Relaxed point defects in Zn2Ga2S5 (C2)

Each is one defect in a periodic cell, named by the atoms that it adds and removes. Nearby atoms may have rearranged, and its site needn't be the most stable one. Unless it was free, the lattice is the bulk crystal's, which may come from another functional.

P in place of one S atom (Ga12PS29Zn12, charge +1, atomic moments summing to 1.4 μB), relaxed in r2SCAN+rVV10:
54
Lattice="-5.9593 7.9211 -0.0001 -5.9593 -7.9211 -0.0001 -0.2501 0 11.6733" pbc="T T T"
S -4.213 -1.329 0.484
S -10.172 1.333 0.5
S -4.234 3.989 0.492
Ga -2.372 -2.517 1.117
Ga -8.33 0.149 1.128
Ga -2.396 2.769 1.149
S -6.573 -3.848 1.638
S -6.585 6.707 1.646
S -6.54 1.404 1.671
Zn -4.905 -5.276 2.304
Zn -4.856 -0.051 2.327
Zn -4.891 5.285 2.309
S -3.038 -3.874 2.913
S -9.01 -1.215 2.912
P -3.062 1.405 2.906
Zn -7.183 -2.675 3.506
Zn -1.233 -0.04 3.52
Zn -7.161 2.632 3.514
S -5.498 -6.516 4.148
S -5.481 -1.255 4.164
S -5.437 4.024 4.151
Ga -3.717 -2.52 4.709
Ga -9.677 0.146 4.702
Ga -3.657 2.742 4.73
S -1.88 -1.318 5.341
S -7.833 1.333 5.324
S -7.809 -3.932 5.35
S -4.369 -3.968 6.343
S -10.332 -1.315 6.329
S -4.369 1.324 6.38
Ga -8.475 -2.476 6.97
Ga -2.517 0.153 6.99
Ga -8.474 2.787 6.968
S -6.703 -6.495 7.48
S -6.705 -1.208 7.493
S -6.703 4.064 7.481
Zn -5.025 -2.633 8.146
Zn -10.984 0.009 8.143
Zn -5.017 2.66 8.171
S -9.126 1.411 8.746
S -9.127 -3.847 8.755
S -3.171 -1.23 8.757
Zn -7.276 -5.264 9.337
Zn -7.277 5.288 9.346
Zn -7.274 0.006 9.354
S -5.574 -3.858 10.004
S -5.58 1.418 10.016
S -5.587 6.702 9.996
Ga -9.778 -2.478 10.548
Ga -3.8 0.16 10.541
Ga -9.774 2.785 10.534
S -1.961 1.352 11.134
S -7.927 -1.298 11.163
S -7.92 3.959 11.152
